Relaxed structures from a DFT study of the 180° domain wall on (010) in polar orthorhombic (Pca21) Hf0.917La0.042Ta0.042O2

They can include metastable forms and reference structures, such as a clean host or a free molecule. Learned potentials proposed many of the starting structures, and made any amorphous part.

The alloy with the wall at one place (Hf66La3O144Ta3), relaxed in r2SCAN+rVV10:
216
Lattice="5.0645 5.247 0 -5.0645 5.247 0 -0.0005 -0.6193 45.7566" pbc="T T T"
O -1.307 6.972 0.055
O 1.381 3.631 0.262
O 1.327 8.901 0.296
Hf -2.448 5.246 1.171
Hf 2.559 5.213 1.183
Hf 0.184 2.336 1.322
Hf 0.231 7.508 1.347
O 4.391 5.716 1.84
O -0.576 5.618 2.138
O -3.274 6.82 2.37
O 1.902 6.859 2.353
O -2.936 4.216 2.839
O -0.805 8.297 2.809
O 1.896 4.302 2.916
O -0.553 3.018 3.047
La 0.11 10.292 3.823
Hf 0.097 4.918 3.937
Hf -2.428 2.626 4.021
Hf -2.462 7.875 4.008
O -1.128 6.46 4.9
O 1.361 6.294 4.973
O -1.23 1.345 5.133
O -3.607 6.43 5.109
O -1.146 3.91 5.34
O 1.339 3.742 5.353
O 1.434 8.896 5.417
O -1.24 8.995 5.446
Hf -2.407 5.258 6.342
Hf 2.635 5.256 6.338
Hf 0.095 7.544 6.305
Hf 0.123 2.344 6.362
O -0.603 0.544 7.367
O -0.624 5.807 7.35
O -3.162 7.001 7.427
O 1.88 6.975 7.407
O -0.608 3.192 8.057
O -3.11 4.396 8.066
O 1.935 4.391 8.058
O -0.56 8.404 8.071
Hf -2.411 2.637 9.015
Hf 0.14 4.943 9.017
Hf -2.387 7.887 9.016
Hf 0.142 10.176 9.002
O -1.154 1.271 10.023
O -1.149 6.513 10.042
O -3.68 6.287 10.067
O 1.385 6.286 10.122
O -3.636 3.651 10.442
O 1.419 3.651 10.404
O -1.11 3.914 10.399
O -1.115 9.149 10.405
Hf 0.116 2.302 11.334
Hf -2.401 5.247 11.383
Hf 2.668 5.212 11.391
Hf 0.1 7.566 11.358
O -0.662 0.611 12.406
O -0.668 5.884 12.452
O -3.255 6.948 12.472
O 1.863 6.995 12.57
O -0.723 3.238 12.983
O 1.878 4.402 13.044
O -0.645 8.495 12.989
O -3.121 4.396 13.084
Ta -2.304 2.651 13.981
Hf -4.943 4.971 14.047
Hf -2.325 7.833 14.005
Hf 0.135 4.99 14.106
O -1.237 1.388 14.995
O -1.202 6.537 15.132
O 1.267 3.358 15.22
O 1.34 8.574 15.185
O -1.239 3.985 15.284
O 3.863 4.013 15.304
O -3.851 6.036 15.436
O 1.26 6.025 15.469
Hf -0.033 2.356 16.506
Hf -0.009 7.6 16.496
Hf 2.407 4.721 16.6
Hf -2.64 4.799 16.578
O -1.802 2.961 17.476
O -1.807 8.16 17.451
O 0.757 9.319 17.52
O 0.734 4.049 17.563
O 3.446 5.672 18.015
O 0.871 1.445 18.088
O -1.661 5.629 18.09
O 0.853 6.676 18.098
Hf -5.002 5.029 19.187
Hf 0.032 5.018 19.219
Hf -2.477 7.344 19.195
Hf 2.572 7.323 19.156
O -1.245 8.917 19.999
O -1.248 3.636 20.143
O 1.295 8.688 20.119
O 1.281 3.45 20.169
O -3.755 6.086 20.547
O 1.309 6.065 20.521
O 3.828 6.235 20.491
O -1.209 6.255 20.488
Hf -0.025 2.394 21.534
Hf -2.521 4.656 21.54
Hf 2.566 4.671 21.517
Hf 0.078 7.639 21.521
O -1.705 8.192 22.257
O -1.893 2.827 22.446
O 0.746 9.383 22.534
O 0.81 4.034 22.618
O 0.427 1.443 23.209
O -1.706 5.41 23.158
O 0.673 6.755 23.248
O 3.131 5.43 23.309
Hf 2.519 7.295 24.237
La -2.576 7.411 24.165
Hf -0.028 -0.251 24.268
Hf 0.001 5.013 24.296
O -1.328 3.59 25.192
O 1.241 8.677 25.229
O 1.134 3.57 25.443
O 3.842 3.737 25.402
O -1.311 1.03 25.623
O -3.903 6.007 25.697
O -1.217 6.127 25.744
O 1.268 6.128 25.656
Hf -0.067 2.363 26.637
Hf -2.551 4.674 26.592
Hf 2.504 4.731 26.643
Hf -0.035 7.648 26.626
O -1.873 2.913 27.602
O 3.147 2.897 27.593
O 0.713 9.354 27.663
O 0.61 4.198 27.771
O 0.695 1.542 28.329
O 3.242 5.585 28.305
O -1.807 5.508 28.369
O 0.633 6.738 28.364
Hf -0.001 -0.213 29.313
Ta -0.05 5.035 29.341
Hf -2.55 7.332 29.327
Hf 2.492 7.307 29.294
O 3.784 3.651 30.157
O 1.207 3.504 30.272
O -1.265 3.673 30.254
O 1.261 8.692 30.289
O 1.198 6.019 30.626
O -1.258 6.242 30.641
O -1.328 1.011 30.676
O -3.827 6.106 30.718
Hf 2.512 4.679 31.647
Hf -0.078 2.406 31.674
Hf -2.584 4.67 31.679
Hf 0.004 7.664 31.653
O -1.794 8.186 32.38
O -1.954 2.846 32.572
O 0.743 4.054 32.737
O -4.396 4.155 32.684
O -1.778 5.413 33.307
O 0.351 1.471 33.367
O 0.612 6.768 33.372
O 3.063 5.435 33.452
La 2.438 2.17 34.306
Hf -0.098 -0.228 34.422
Hf -0.054 5.024 34.42
Hf 2.462 7.306 34.371
O -1.381 3.598 35.335
O 1.185 8.696 35.374
O 1.085 3.586 35.53
O 3.78 3.746 35.554
O -1.381 1.047 35.773
O 1.205 6.145 35.775
O 1.099 0.784 35.854
O -1.275 6.137 35.894
Hf -2.616 4.686 36.728
Hf -0.119 2.406 36.765
Hf 2.418 4.741 36.786
Hf -0.084 7.656 36.761
O -1.908 2.945 37.773
O 3.137 2.932 37.78
O -4.405 4.117 37.83
O 0.63 4.15 37.849
O 0.58 1.542 38.491
O -1.975 5.544 38.502
O 3.139 5.581 38.486
O 0.599 6.784 38.485
Hf -0.116 -0.213 39.437
Hf 2.395 2.073 39.421
Hf -0.142 5.034 39.443
Hf 2.395 7.336 39.445
O 3.692 3.657 40.435
O 1.145 3.434 40.483
O -1.383 3.657 40.463
O 1.146 8.684 40.548
O -1.414 1.057 40.814
O 1.113 6.052 40.841
O -1.414 6.29 40.83
O 1.104 0.802 40.869
Hf 2.418 4.684 41.745
Hf -0.13 2.391 41.81
Hf -2.638 4.708 41.776
Hf -0.146 7.612 41.82
O 3.16 2.988 42.803
O -1.879 3.035 42.863
O 0.715 4.106 42.883
O -4.404 4.154 42.997
O -1.892 5.66 43.411
O 3.238 5.663 43.374
O 0.605 1.565 43.523
O 0.621 6.82 43.508
Ta -0.255 -0.168 44.394
Hf -0.221 5 44.39
Hf 2.445 2.084 44.498
Hf 2.405 7.38 44.535
O 3.73 3.752 45.294
O -1.342 3.68 45.464
O -3.83 5.621 45.607
O 1.299 5.635 45.643
O -1.252 1.166 45.659

The alloy with the wall at one place (Hf66La3O144Ta3), relaxed in r2SCAN+rVV10:
216
Lattice="5.0645 5.247 0 -5.0645 5.247 0 -0.0005 -0.6193 45.7566" pbc="T T T"
O -1.367 6.938 0.07
O 1.32 3.579 0.285
O 1.269 8.85 0.322
Hf -2.511 5.191 1.19
Hf 2.491 5.159 1.203
Hf 0.128 2.278 1.346
Hf 0.171 7.455 1.366
O 4.327 5.656 1.852
O -0.637 5.554 2.15
O -3.336 6.757 2.389
O 1.839 6.798 2.373
O -0.87 8.229 2.834
O -3 4.157 2.861
O 1.829 4.239 2.938
O -0.621 2.951 3.071
La 0.034 10.226 3.842
Hf -2.501 2.562 4.045
Hf 0.022 4.85 3.957
Hf -2.533 7.809 4.034
O -1.204 6.388 4.922
O 1.285 6.225 4.991
O -3.683 6.361 5.128
O 3.758 6.52 5.155
O 1.262 3.673 5.375
O -1.221 3.838 5.364
O 1.355 8.828 5.439
O -1.315 8.924 5.47
Hf 0.017 7.469 6.329
Hf 0.045 2.269 6.384
Hf -2.487 5.185 6.367
Hf 2.556 5.184 6.362
O -0.694 5.723 7.367
O 4.387 5.711 7.387
O -3.234 6.929 7.443
O 1.809 6.905 7.419
O -0.692 3.105 8.086
O -3.191 4.32 8.095
O 1.851 4.316 8.085
O -0.648 8.319 8.101
Hf -2.503 2.555 9.045
Hf 2.579 2.56 9.048
Hf 0.042 4.851 9.043
Hf 0.048 10.088 9.028
O -1.243 1.175 10.051
O -3.774 6.215 10.07
O 1.293 6.217 10.112
O -1.242 6.413 10.05
O 1.314 3.587 10.433
O -1.209 3.801 10.441
O -1.214 9.043 10.445
O 1.323 8.832 10.465
Hf 0.03 2.211 11.382
Hf 2.578 5.146 11.391
Hf -2.494 5.169 11.385
Hf 0.014 7.471 11.38
O -0.665 5.708 12.392
O 4.397 5.691 12.386
O -3.228 6.902 12.42
O 1.897 6.958 12.489
O -0.772 3.051 13.104
O -3.167 4.264 13.123
O 1.811 4.293 13.068
O -0.697 8.326 13.079
Ta -2.521 2.55 14.086
Hf 2.55 2.549 14.082
Hf 0.005 4.839 14.076
Hf 0.023 10.076 14.059
O -1.288 1.227 15.001
O 1.305 6.238 15.002
O -1.247 6.418 15.042
O -3.802 6.188 15.054
O 1.261 3.6 15.424
O -1.293 3.779 15.404
O 3.822 3.817 15.426
O 1.301 8.761 15.365
Hf 0.01 2.216 16.436
Hf -2.528 5.179 16.439
Hf 2.525 5.166 16.432
Hf -0.006 7.452 16.441
O 1.843 1.697 17.362
O -0.708 5.685 17.376
O 4.347 5.7 17.359
O 1.803 6.907 17.393
O -3.311 4.259 18.038
O -0.754 3.081 18.078
O 1.798 4.29 18.081
O -0.749 8.304 18.095
Hf -2.575 2.546 19.107
Hf 2.483 2.525 19.137
Hf -0.022 4.833 19.118
Hf -0.064 10.069 19.1
O -3.841 6.198 19.913
O -1.312 1.144 20.041
O 1.234 6.225 20.067
O -1.294 6.38 20.084
O 1.194 3.604 20.418
O -1.319 3.789 20.426
O 1.218 8.865 20.448
O 3.739 3.77 20.462
Hf -0.092 2.213 21.426
Hf -2.593 5.158 21.434
Hf 2.488 5.162 21.484
Hf -0.019 7.459 21.461
O 1.68 1.647 22.173
O 1.79 6.972 22.414
O 4.243 5.76 22.507
O -0.86 5.833 22.597
O -0.738 3.098 23.102
O 1.694 4.382 23.095
O -0.527 8.45 23.078
O -3.182 4.448 23.222
La -2.464 7.491 24.118
Hf -2.494 2.431 24.156
Hf 0.006 4.832 24.218
Hf 0.031 10.116 24.181
O -1.274 1.152 25.29
O 1.301 6.118 25.35
O -1.336 3.758 25.389
O 1.232 8.635 25.384
O 1.14 3.469 25.494
O 3.843 3.88 25.471
O -3.899 6.028 25.598
O -1.182 6.188 25.645
Hf -0.117 2.315 26.604
Hf -2.601 4.778 26.649
Hf 2.417 4.814 26.576
Hf -0.088 7.655 26.647
O 3.163 2.937 27.602
O -1.855 2.959 27.637
O -4.334 4.124 27.713
O 0.649 4.227 27.78
O 3.317 5.665 28.172
O 0.752 1.539 28.278
O 0.697 6.724 28.293
O -1.76 5.569 28.353
Hf -0.022 -0.181 29.3
Ta -0.053 5.033 29.338
Hf 2.476 7.344 29.268
Hf -2.561 7.378 29.317
O 3.75 3.707 30.158
O 1.179 3.504 30.281
O -1.284 3.717 30.264
O 1.239 8.695 30.297
O -1.359 1.048 30.64
O 1.177 6.022 30.6
O -1.27 6.287 30.626
O 1.215 0.874 30.709
Hf 2.485 4.699 31.649
Hf -0.108 2.419 31.678
Hf -2.613 4.692 31.676
Hf -0.017 7.678 31.657
O 3.259 2.967 32.388
O -1.975 2.863 32.577
O 0.726 4.061 32.743
O -4.41 4.168 32.693
O -1.794 5.433 33.299
O 0.327 1.477 33.364
O 3.045 5.455 33.446
O 0.597 6.771 33.363
La 2.406 2.178 34.303
Hf -0.129 -0.222 34.424
Hf -0.085 5.03 34.422
Hf 2.433 7.317 34.371
O -1.415 3.607 35.338
O 1.149 8.698 35.379
O 1.05 3.588 35.533
O 3.745 3.753 35.557
O -1.415 1.054 35.775
O 1.172 6.148 35.774
O 1.066 0.788 35.855
O -1.31 6.142 35.894
Hf -2.653 4.687 36.732
Hf -0.155 2.407 36.772
Hf 2.38 4.742 36.789
Hf -0.122 7.657 36.766
O -1.947 2.943 37.778
O 3.098 2.93 37.785
O -4.442 4.115 37.836
O 0.592 4.147 37.854
O 0.538 1.535 38.496
O -2.014 5.541 38.505
O 3.098 5.577 38.49
O 0.558 6.777 38.489
Hf -0.162 -0.222 39.444
Hf 2.352 2.067 39.425
Hf 2.351 7.329 39.45
Hf -0.187 5.026 39.45
O 3.644 3.646 40.443
O 1.095 3.421 40.49
O -1.431 3.646 40.469
O 1.097 8.671 40.554
O -1.463 1.044 40.822
O 1.065 6.041 40.848
O -1.462 6.277 40.836
O 1.057 0.79 40.876
Hf -0.18 2.375 41.821
Hf -2.69 4.69 41.782
Hf 2.366 4.667 41.753
Hf -0.197 7.598 41.832
O 3.102 2.967 42.81
O -1.938 3.012 42.868
O 0.658 4.088 42.89
O -4.463 4.135 43.003
O -1.95 5.64 43.419
O 3.177 5.643 43.386
O 0.546 1.543 43.536
O 0.561 6.799 43.523
Ta -0.317 -0.195 44.406
Hf -0.283 4.974 44.399
Hf 2.389 2.055 44.508
Hf 2.351 7.351 44.546
O 3.664 3.722 45.299
O -1.413 3.654 45.46
O -3.89 5.573 45.619
O -1.305 1.137 45.674
O 1.24 5.588 45.657

The alloy with the wall at one place (Hf66La3O144Ta3), relaxed in r2SCAN+rVV10:
216
Lattice="5.0645 5.247 0 -5.0645 5.247 0 -0.0005 -0.6193 45.7566" pbc="T T T"
O -1.381 6.882 0.077
O 1.301 3.549 0.279
O 1.245 8.82 0.311
Hf 2.482 5.13 1.208
Hf -2.526 5.165 1.195
Hf 0.102 2.258 1.345
Hf 0.152 7.429 1.371
O 4.312 5.639 1.863
O -0.657 5.543 2.163
O -3.355 6.744 2.391
O 1.824 6.78 2.374
O -0.891 8.223 2.826
O -3.024 4.137 2.858
O 1.81 4.224 2.938
O -0.638 2.943 3.067
La 0.026 10.216 3.848
Hf -2.513 2.55 4.044
Hf 0.013 4.843 3.962
Hf -2.546 7.8 4.031
O -1.212 6.386 4.921
O 1.276 6.221 4.992
O -3.692 6.357 5.129
O 3.751 6.517 5.153
O 1.255 3.67 5.376
O -1.231 3.834 5.362
O 1.349 8.824 5.438
O -1.325 8.921 5.468
Hf 0.01 7.473 6.33
Hf 0.038 2.271 6.384
Hf -2.491 5.188 6.364
Hf 2.551 5.185 6.359
O -0.699 5.729 7.363
O 4.383 5.717 7.384
O -3.235 6.939 7.439
O 1.807 6.913 7.416
O -0.693 3.117 8.083
O -3.194 4.331 8.091
O 1.848 4.327 8.083
O -0.648 8.331 8.098
Hf -2.506 2.57 9.039
Hf 2.577 2.575 9.043
Hf 0.042 4.867 9.041
Hf 0.048 10.104 9.027
O -1.241 1.195 10.043
O -1.24 6.433 10.042
O -3.774 6.237 10.063
O 1.294 6.239 10.105
O 1.315 3.61 10.429
O -1.21 3.822 10.435
O -1.215 9.064 10.439
O 1.323 8.856 10.46
Hf 0.031 2.237 11.376
Hf -2.49 5.197 11.376
Hf 2.582 5.173 11.382
Hf 0.015 7.497 11.374
O -0.659 5.737 12.381
O 4.402 5.72 12.377
O -3.219 6.935 12.409
O 1.907 6.992 12.478
O -0.763 3.086 13.095
O -3.16 4.299 13.114
O 1.818 4.329 13.06
O -0.687 8.361 13.07
Ta -2.515 2.588 14.074
Hf 2.556 2.589 14.071
Hf 0.014 4.878 14.069
Hf 0.031 10.114 14.052
O -1.278 1.268 14.986
O -3.793 6.234 15.039
O 1.314 6.284 14.988
O -1.237 6.46 15.025
O 1.271 3.647 15.415
O -1.285 3.82 15.393
O 3.829 3.858 15.415
O 1.31 8.807 15.355
Hf 0.021 2.261 16.422
Hf -2.513 5.232 16.421
Hf 2.539 5.217 16.418
Hf 0.004 7.5 16.429
O -0.697 0.5 17.338
O 1.864 1.754 17.343
O -0.687 5.732 17.352
O 1.825 6.966 17.371
O -3.291 4.322 18.024
O -0.735 3.137 18.064
O 1.818 4.351 18.073
O -0.73 8.36 18.084
Hf -2.562 2.613 19.087
Hf 2.495 2.587 19.122
Hf -0.014 4.885 19.105
Hf -0.049 10.124 19.088
O 1.228 1.027 19.894
O -1.298 1.197 19.999
O 1.242 6.3 20.033
O -1.281 6.431 20.041
O -3.829 3.697 20.423
O 1.208 3.676 20.405
O -1.304 3.835 20.422
O 3.759 3.811 20.466
Hf -0.078 2.263 21.41
Hf -2.568 5.239 21.411
Hf 2.513 5.257 21.434
Hf 0.021 7.514 21.433
O 1.718 1.727 22.139
O 1.901 7.089 22.332
O -0.742 0.524 22.425
O -0.806 5.874 22.506
O -0.664 3.15 23.142
O 1.706 4.509 23.058
O -0.41 8.461 23.117
O -3.122 4.494 23.211
La 2.567 2.504 24.056
Hf -2.523 2.617 24.132
Hf -5.035 4.924 24.168
Hf -0.008 4.902 24.188
O -1.248 1.247 25.133
O 1.323 6.312 25.087
O 1.221 0.929 25.332
O -1.156 6.347 25.334
O -3.757 3.631 25.522
O -1.279 3.793 25.531
O 1.212 3.767 25.649
O 3.884 3.937 25.559
Hf 0.011 2.27 26.512
Hf 2.523 5.224 26.513
Hf 0.043 7.551 26.515
Hf -2.5 5.16 26.568
O 1.768 6.978 27.53
O -0.83 0.657 27.636
O 1.765 1.696 27.616
O -0.677 5.76 27.674
O -0.772 8.483 28.096
O -0.687 3.246 28.196
O -3.246 4.348 28.23
O 1.746 4.463 28.278
Hf -2.376 2.521 29.116
Hf 0.032 -0.306 29.22
Hf 2.662 2.554 29.174
Ta 0.01 4.896 29.267
O -1.15 6.455 30.084
O -1.286 1.234 30.273
O 1.141 3.312 30.358
O 3.781 3.96 30.406
O 1.221 8.478 30.383
O -1.292 3.949 30.492
O 1.137 5.859 30.623
O -3.847 5.956 30.626
Hf -0.143 2.267 31.649
Hf -0.091 7.46 31.621
Hf -2.841 4.567 31.795
Hf 2.334 4.591 31.756
O -1.951 7.941 32.269
O -1.981 2.684 32.62
O 0.571 9.134 32.798
O 0.711 3.85 32.851
O 0.427 1.201 33.247
O -1.77 5.329 33.253
O 0.609 6.563 33.338
O 3.065 5.303 33.475
La 2.38 2.08 34.287
Hf 2.381 7.2 34.385
Hf -0.122 4.899 34.452
Hf 4.917 4.902 34.472
O -1.46 3.499 35.359
O 1.115 8.573 35.419
O 1.021 3.458 35.568
O 3.711 3.633 35.588
O 1.138 6.022 35.796
O 3.628 6.197 35.777
O 1.045 0.685 35.865
O -1.345 6.034 35.902
Hf -0.186 2.298 36.795
Hf -2.681 4.584 36.76
Hf 2.349 4.628 36.814
Hf -0.16 7.539 36.792
O -1.97 2.845 37.803
O 3.075 2.829 37.817
O 0.566 4.045 37.88
O 0.594 9.262 37.856
O 0.52 1.435 38.513
O -2.034 5.445 38.524
O 3.076 5.483 38.503
O 0.536 6.678 38.512
Hf -0.185 -0.318 39.462
Hf 2.327 1.971 39.453
Hf -0.209 4.93 39.473
Hf 2.326 7.235 39.472
O 1.074 3.331 40.512
O -1.455 3.558 40.491
O 3.62 3.558 40.464
O 1.076 8.582 40.575
O 3.58 6.204 40.837
O 1.034 0.699 40.894
O 1.044 5.95 40.867
O -1.483 6.189 40.857
Hf -0.203 2.29 41.838
Hf -2.709 4.609 41.806
Hf 2.348 4.585 41.775
Hf -0.217 7.513 41.848
O 3.091 2.889 42.83
O -1.949 2.936 42.892
O 0.644 4.006 42.913
O -4.475 4.054 43.026
O -1.963 5.562 43.439
O 3.169 5.565 43.398
O 0.535 1.464 43.545
O 0.551 6.719 43.531
Hf -0.292 4.902 44.42
Ta 4.738 4.981 44.423
Hf 2.37 1.991 44.525
Hf 2.328 7.288 44.562
O 3.653 3.66 45.323
O -1.416 3.588 45.499
O -3.905 5.538 45.633
O -1.325 1.075 45.678
O 1.224 5.551 45.669
